Relaxed structures from a DFT study of interstitial Ar at the coherent twin boundary on (111) in Ge (Fd-3m)

They can include metastable forms, forms that only their symmetry keeps from distorting, and reference structures, such as a clean host or a free molecule. Many lattices were held, and may come from another functional. Learned potentials proposed many of the starting structures, and made any amorphous part.

A periodic cell with the fault and a point defect at one site (1 Ar and 240 Ge atoms), relaxed in r2SCAN:
241
Lattice="12.0491 -6.9566 0 0 13.9131 0 0 0 32.8123" pbc="T T T"
Ge 6.029 -3.479 2.44
Ge 10.042 -3.476 2.435
Ge 0.005 -0.003 2.435
Ge 4.021 -0.004 2.436
Ge 8.019 0.011 2.421
Ge 6.032 3.48 2.435
Ge 10.046 3.479 2.44
Ge 0.001 6.958 2.435
Ge 4.024 6.958 2.435
Ge 8.056 6.967 2.421
Ge 2.013 10.414 2.422
Ge 2.013 3.479 2.451
Ge 10.024 -1.146 3.221
Ge 6.052 5.81 3.221
Ge 2.013 12.729 3.222
Ge 8.039 -4.634 3.26
Ge 12.048 -4.64 3.257
Ge 6.026 -1.161 3.259
Ge 4.029 2.315 3.257
Ge 8.038 2.323 3.26
Ge 2.013 5.806 3.257
Ge 10.05 5.796 3.26
Ge 0.002 9.273 3.26
Ge 4.025 9.273 3.26
Ge 8.043 -4.625 5.718
Ge 12.034 -4.648 5.709
Ge 6.015 -1.161 5.718
Ge 9.958 -1.109 5.665
Ge 4.041 2.309 5.709
Ge 8.032 2.333 5.718
Ge 12.045 2.308 5.718
Ge 2.013 5.821 5.709
Ge 6.117 5.847 5.665
Ge 10.06 5.796 5.718
Ge 4.029 9.264 5.719
Ge 2.013 12.655 5.666
Ge 8.016 -2.312 6.542
Ge 11.927 -2.243 6.5
Ge 2.014 1.015 6.5
Ge 6.039 1.155 6.542
Ge 10.029 1.176 6.543
Ge 8.061 4.646 6.543
Ge 4.149 4.713 6.5
Ge 2.013 8.128 6.542
Ge 6.047 8.132 6.543
Ge 10.038 8.112 6.542
Ge 0.001 11.573 6.543
Ge 4.027 11.573 6.543
Ar 2.012 3.482 7.783
Ge 8.016 -2.312 9.025
Ge 6.039 1.154 9.025
Ge 10.029 1.176 9.025
Ge 8.061 4.645 9.025
Ge 2.013 8.127 9.026
Ge 6.047 8.132 9.025
Ge 10.038 8.112 9.025
Ge 0 11.572 9.025
Ge 4.027 11.572 9.025
Ge 11.927 -2.244 9.068
Ge 2.014 1.014 9.066
Ge 4.149 4.712 9.066
Ge 8.043 -4.626 9.849
Ge 6.015 -1.162 9.849
Ge 8.032 2.332 9.849
Ge 12.045 2.308 9.849
Ge 10.06 5.796 9.849
Ge 4.029 9.263 9.85
Ge 12.034 -4.649 9.858
Ge 9.958 -1.11 9.903
Ge 4.041 2.308 9.856
Ge 2.013 5.82 9.859
Ge 6.116 5.846 9.903
Ge 2.013 12.654 9.902
Ge 8.039 -4.635 12.307
Ge 6.026 -1.162 12.308
Ge 10.025 -1.148 12.346
Ge -0.001 2.314 12.31
Ge 4.029 2.313 12.308
Ge 8.038 2.321 12.308
Ge 2.013 5.804 12.31
Ge 6.052 5.808 12.346
Ge 10.05 5.794 12.308
Ge 0.002 9.271 12.308
Ge 4.025 9.271 12.308
Ge 2.014 12.727 12.346
Ge 6.03 -3.481 13.126
Ge 10.043 -3.479 13.132
Ge 4.021 -0.005 13.132
Ge 8.019 0.008 13.146
Ge 2.014 3.476 13.116
Ge 6.032 3.477 13.132
Ge 10.046 3.476 13.127
Ge 0.002 6.956 13.133
Ge 4.024 6.956 13.133
Ge 8.056 6.965 13.146
Ge 2.013 10.412 13.146
Ge 0.005 13.908 13.132
Ge 6.029 -3.482 15.584
Ge 10.044 -3.481 15.589
Ge 4.02 -0.005 15.589
Ge 8.028 0.002 15.599
Ge 2.013 3.475 15.576
Ge 6.03 3.476 15.589
Ge 10.045 3.475 15.585
Ge 0.003 6.953 15.589
Ge 4.023 6.954 15.589
Ge 8.047 6.959 15.599
Ge 2.013 10.42 15.599
Ge 0.005 13.908 15.589
Ge 10.051 -5.798 16.413
Ge 8.034 -2.322 16.405
Ge 2.012 1.157 16.401
Ge 6.022 1.159 16.413
Ge 10.042 1.156 16.405
Ge 0.005 4.633 16.401
Ge 4.019 4.633 16.401
Ge 8.038 4.635 16.405
Ge 2.012 8.105 16.413
Ge 6.03 8.113 16.405
Ge 0.004 11.588 16.405
Ge 4.02 11.588 16.404
Ge 10.048 -5.8 18.867
Ge 8.036 -2.323 18.861
Ge 2.012 1.156 18.859
Ge 6.025 1.157 18.867
Ge 10.044 1.155 18.862
Ge 0.005 4.633 18.859
Ge 4.02 4.633 18.859
Ge 8.037 4.633 18.861
Ge 2.012 8.108 18.867
Ge 6.029 8.112 18.862
Ge 0.004 11.589 18.861
Ge 4.02 11.589 18.861
Ge 6.027 -1.164 19.678
Ge 10.044 -1.165 19.675
Ge 0.005 2.315 19.679
Ge 4.017 2.315 19.68
Ge 8.035 2.314 19.678
Ge 2.012 5.79 19.679
Ge 6.027 5.792 19.675
Ge 10.045 5.792 19.678
Ge 0.003 9.27 19.678
Ge 4.02 9.27 19.678
Ge 8.036 9.271 19.678
Ge 2.011 12.749 19.675
Ge 6.029 -1.164 22.132
Ge 10.045 -1.164 22.129
Ge 0.005 2.315 22.132
Ge 4.02 2.315 22.132
Ge 8.037 2.315 22.132
Ge 2.013 5.792 22.132
Ge 6.028 5.793 22.13
Ge 10.045 5.793 22.132
Ge 0.004 9.271 22.132
Ge 4.02 9.271 22.132
Ge 8.037 9.271 22.132
Ge 2.013 12.75 22.13
Ge 10.045 -3.483 22.951
Ge 4.019 -0.005 22.951
Ge 8.037 -0.005 22.951
Ge 2.012 3.473 22.952
Ge 6.028 3.474 22.951
Ge 10.044 3.474 22.952
Ge 0.003 6.951 22.951
Ge 4.02 6.951 22.951
Ge 8.036 6.952 22.951
Ge 2.011 10.431 22.951
Ge 6.028 10.43 22.951
Ge 0.004 13.908 22.951
Ge 10.044 -3.482 25.428
Ge 4.019 -0.003 25.428
Ge 8.036 -0.004 25.428
Ge 2.011 3.475 25.427
Ge 6.027 3.475 25.428
Ge 10.043 3.475 25.428
Ge 0.003 6.952 25.428
Ge 4.019 6.953 25.428
Ge 8.035 6.953 25.428
Ge 2.01 10.432 25.428
Ge 6.027 10.431 25.427
Ge 0.003 13.91 25.428
Ge 8.036 -4.64 26.247
Ge 2.012 -1.162 26.249
Ge 6.028 -1.162 26.248
Ge 10.045 -1.163 26.249
Ge 0.005 2.317 26.247
Ge 4.019 2.316 26.247
Ge 8.036 2.316 26.247
Ge 2.012 5.793 26.247
Ge 6.028 5.794 26.249
Ge 10.044 5.794 26.247
Ge 0.003 9.272 26.247
Ge 4.02 9.273 26.247
Ge 8.036 -4.64 28.701
Ge 2.011 -1.162 28.704
Ge 6.027 -1.162 28.701
Ge 10.044 -1.163 28.704
Ge 0.005 2.317 28.7
Ge 4.017 2.317 28.7
Ge 8.035 2.316 28.701
Ge 2.011 5.792 28.7
Ge 6.027 5.794 28.704
Ge 10.044 5.794 28.701
Ge 0.003 9.272 28.701
Ge 4.02 9.272 28.701
Ge 10.047 -5.798 29.512
Ge 4.02 -2.322 29.518
Ge 8.036 -2.321 29.518
Ge 2.012 1.158 29.52
Ge 6.025 1.159 29.513
Ge 10.044 1.158 29.517
Ge 0.005 4.635 29.52
Ge 4.019 4.635 29.521
Ge 8.037 4.636 29.518
Ge 2.012 8.111 29.512
Ge 6.029 8.114 29.518
Ge 0.004 11.591 29.518
Ge 10.051 -5.795 31.966
Ge 8.035 -2.319 31.974
Ge 2.012 1.16 31.978
Ge 6.022 1.161 31.967
Ge 10.042 1.159 31.974
Ge 0.005 4.635 31.978
Ge 4.019 4.635 31.978
Ge 8.039 4.638 31.974
Ge 2.012 8.108 31.967
Ge 6.031 8.115 31.974
Ge 0.004 11.59 31.974
Ge 4.02 11.59 31.974
Ge 6.029 -3.479 32.794
Ge 10.044 -3.478 32.791
Ge 0.005 -0.003 32.79
Ge 4.02 -0.003 32.791
Ge 8.028 0.005 32.781
Ge 2.013 3.477 32.804
Ge 6.031 3.479 32.79
Ge 10.046 3.477 32.794
Ge 0.003 6.956 32.79
Ge 4.023 6.956 32.79
Ge 8.047 6.961 32.781
Ge 2.013 10.423 32.781

A periodic cell with the fault and a point defect at one site (1 Ar and 240 Ge atoms), relaxed in r2SCAN:
241
Lattice="12.0491 -6.9566 0 0 13.9131 0 0 0 32.8123" pbc="T T T"
Ge 6.026 -3.48 2.44
Ge 10.041 -3.477 2.44
Ge 0.002 0 2.445
Ge 4.018 0 2.446
Ge 8.034 0 2.445
Ge 2.01 3.479 2.446
Ge 6.027 3.479 2.445
Ge 10.045 3.48 2.44
Ge 0 6.958 2.44
Ge 4.018 6.957 2.445
Ge 8.037 6.958 2.44
Ge 2.01 10.433 2.44
Ge 8.035 -4.637 3.256
Ge 6.027 -1.163 3.255
Ge 10.044 -1.159 3.258
Ge -0.001 2.322 3.255
Ge 4.019 2.32 3.262
Ge 8.039 2.322 3.255
Ge 2.007 5.8 3.255
Ge 6.031 5.8 3.255
Ge 10.043 5.798 3.258
Ge 0.002 9.276 3.256
Ge 4.019 9.276 3.258
Ge 2.011 12.75 3.255
Ge 8.034 -4.638 5.709
Ge 12.042 -4.635 5.707
Ge 6.028 -1.167 5.707
Ge 10.044 -1.16 5.711
Ge 4.017 2.319 5.716
Ge 8.042 2.321 5.707
Ge 2.004 5.804 5.706
Ge 6.032 5.804 5.706
Ge 10.04 5.796 5.711
Ge 0.001 9.276 5.709
Ge 4.017 9.278 5.71
Ge 2.007 12.746 5.707
Ge 4.018 -2.318 6.535
Ge 8.039 -2.321 6.531
Ge 1.998 1.153 6.511
Ge 6.039 1.153 6.511
Ge 10.048 1.158 6.531
Ge 0.002 4.639 6.535
Ge 8.035 4.639 6.535
Ge 12.046 4.636 6.531
Ge 4.018 4.653 6.511
Ge 2.01 8.122 6.531
Ge 6.026 8.122 6.531
Ge 10.038 8.114 6.531
Ge 4.018 -2.319 9.014
Ge 8.041 -2.322 9.008
Ge 1.986 1.147 8.981
Ge 6.049 1.147 8.981
Ge 10.049 1.156 9.008
Ge 0 4.64 9.014
Ge 8.035 4.64 9.014
Ge 12.043 4.635 9.007
Ge 4.017 4.666 8.98
Ge 2.009 8.125 9.008
Ge 6.026 8.125 9.008
Ge 10.035 8.113 9.008
Ge 4.017 2.32 9.692
Ge 8.033 -4.637 9.841
Ge 12.039 -4.64 9.825
Ge 6.033 -1.166 9.825
Ge 10.041 -1.159 9.841
Ge 8.044 2.316 9.825
Ge 2.006 5.809 9.825
Ge 6.027 5.809 9.825
Ge 10.041 5.798 9.841
Ge 0 9.276 9.84
Ge 4.017 9.276 9.841
Ge 2 12.747 9.825
Ge 4.017 2.32 12.103
Ge 8.033 -4.637 12.3
Ge 12.018 -4.632 12.279
Ge 6.038 -1.188 12.279
Ge 10.03 -1.152 12.3
Ge 8.065 2.324 12.279
Ge 1.99 5.825 12.279
Ge 6.044 5.824 12.279
Ge 10.053 5.805 12.3
Ge 0.001 9.277 12.3
Ge 4.017 9.264 12.3
Ge 1.996 12.726 12.279
Ge 10.025 -3.469 13.119
Ge 4.016 -0.072 13.071
Ge 0.01 0.007 13.122
Ge 8.023 0.006 13.123
Ge 12.034 0.01 13.119
Ge 1.945 3.516 13.071
Ge 6.086 3.515 13.071
Ge 10.056 3.488 13.119
Ge 4.016 6.947 13.123
Ge 8.048 6.966 13.119
Ge 2.008 10.418 13.119
Ge 6.025 10.418 13.119
Ar 4.013 2.319 14.764
Ge 10.007 -3.475 15.582
Ge 8.058 -0.014 15.591
Ge 12.029 0.028 15.582
Ge 10.073 3.482 15.582
Ge 12.022 6.942 15.59
Ge 4.016 6.988 15.591
Ge 8.052 6.984 15.582
Ge 1.994 10.406 15.582
Ge 6.038 10.405 15.582
Ge 4.015 -0.186 15.654
Ge 1.845 3.573 15.654
Ge 6.185 3.573 15.653
Ge 10.041 -5.78 16.41
Ge 8.016 -2.326 16.411
Ge 10.038 1.177 16.41
Ge 1.992 8.106 16.41
Ge 6.038 8.106 16.41
Ge 0.014 11.587 16.41
Ge 11.925 -2.247 16.461
Ge 1.946 1.125 16.459
Ge 6.082 1.125 16.459
Ge 4.014 4.708 16.459
Ge 8.153 4.708 16.461
Ge 4.016 11.453 16.461
Ge 10.04 -5.793 18.872
Ge 8.03 -2.321 18.872
Ge 12.024 -2.304 18.909
Ge 1.99 1.15 18.902
Ge 6.042 1.15 18.902
Ge 10.042 1.164 18.872
Ge 4.016 4.659 18.902
Ge 8.057 4.652 18.908
Ge 2.005 8.115 18.872
Ge 6.028 8.115 18.872
Ge 0.003 11.592 18.872
Ge 4.016 11.566 18.909
Ge 8.032 -4.638 19.692
Ge 12.038 -4.632 19.705
Ge 6.024 -1.171 19.705
Ge 10.021 -1.148 19.712
Ge 4.015 2.319 19.68
Ge 8.042 2.324 19.705
Ge 1.997 5.803 19.706
Ge 6.034 5.803 19.705
Ge 10.059 5.808 19.712
Ge 0 9.275 19.692
Ge 4.016 9.253 19.712
Ge 2.008 12.742 19.705
Ge 8.034 -4.638 22.147
Ge 4.018 2.319 22.137
Ge 0.001 9.276 22.148
Ge 12.045 -4.632 22.156
Ge 6.024 -1.167 22.156
Ge 10.031 -1.153 22.161
Ge 8.04 2.324 22.156
Ge 2.002 5.8 22.157
Ge 6.033 5.8 22.156
Ge 10.054 5.804 22.161
Ge 4.018 9.262 22.161
Ge 2.011 12.746 22.156
Ge 10.036 -3.475 22.974
Ge 0.008 0.004 22.977
Ge 4.017 0 22.966
Ge 8.025 0.004 22.977
Ge 12.043 0.003 22.974
Ge 2.009 3.477 22.966
Ge 6.024 3.477 22.965
Ge 10.047 3.482 22.974
Ge 4.017 6.947 22.977
Ge 8.039 6.959 22.973
Ge 2.009 10.428 22.974
Ge 6.024 10.427 22.974
Ge 10.04 -3.478 25.448
Ge 4.017 0 25.442
Ge 2.01 3.477 25.442
Ge 6.025 3.477 25.441
Ge 10.044 3.479 25.448
Ge -0.001 6.957 25.448
Ge 8.036 6.957 25.448
Ge 2.01 10.431 25.448
Ge 6.026 10.431 25.448
Ge 0.004 0.001 25.45
Ge 8.031 0.001 25.45
Ge 4.017 6.952 25.45
Ge 8.035 -4.638 26.268
Ge 2.013 -1.161 26.264
Ge 6.025 -1.161 26.264
Ge 10.041 -1.159 26.266
Ge 0.003 2.321 26.264
Ge 4.019 2.319 26.263
Ge 8.034 2.321 26.264
Ge 2.008 5.795 26.264
Ge 6.029 5.795 26.264
Ge 10.045 5.798 26.266
Ge 0.002 9.275 26.268
Ge 4.019 9.273 26.266
Ge 8.034 -4.638 28.719
Ge 2.011 -1.16 28.716
Ge 6.024 -1.16 28.716
Ge 10.042 -1.16 28.718
Ge 0.002 2.319 28.716
Ge 4.018 2.318 28.716
Ge 8.033 2.319 28.716
Ge 2.009 5.795 28.716
Ge 6.026 5.795 28.716
Ge 10.043 5.797 28.718
Ge 0.001 9.275 28.719
Ge 4.018 9.274 28.718
Ge 10.044 -5.797 29.531
Ge 4.018 -2.319 29.532
Ge 8.034 -2.318 29.531
Ge 2.01 1.159 29.531
Ge 6.026 1.159 29.531
Ge 10.042 1.16 29.531
Ge 0.002 4.638 29.532
Ge 4.018 4.637 29.531
Ge 8.035 4.638 29.532
Ge 2.01 8.114 29.531
Ge 6.026 8.114 29.531
Ge 0.003 11.595 29.531
Ge 10.044 -5.797 31.985
Ge 4.018 -2.319 31.986
Ge 8.034 -2.318 31.985
Ge 2.01 1.159 31.986
Ge 6.026 1.159 31.986
Ge 10.041 1.16 31.985
Ge 0.002 4.637 31.986
Ge 4.018 4.637 31.986
Ge 8.035 4.637 31.986
Ge 2.01 8.114 31.985
Ge 6.026 8.114 31.985
Ge 0.003 11.595 31.985
Ge 6.027 -3.479 32.798
Ge 10.042 -3.477 32.799
Ge 0.003 0 32.802
Ge 4.019 0 32.802
Ge 8.035 0 32.802
Ge 2.011 3.478 32.802
Ge 6.027 3.478 32.802
Ge 10.045 3.479 32.799
Ge 0.001 6.957 32.798
Ge 4.019 6.956 32.802
Ge 8.036 6.957 32.799
Ge 2.011 10.434 32.799
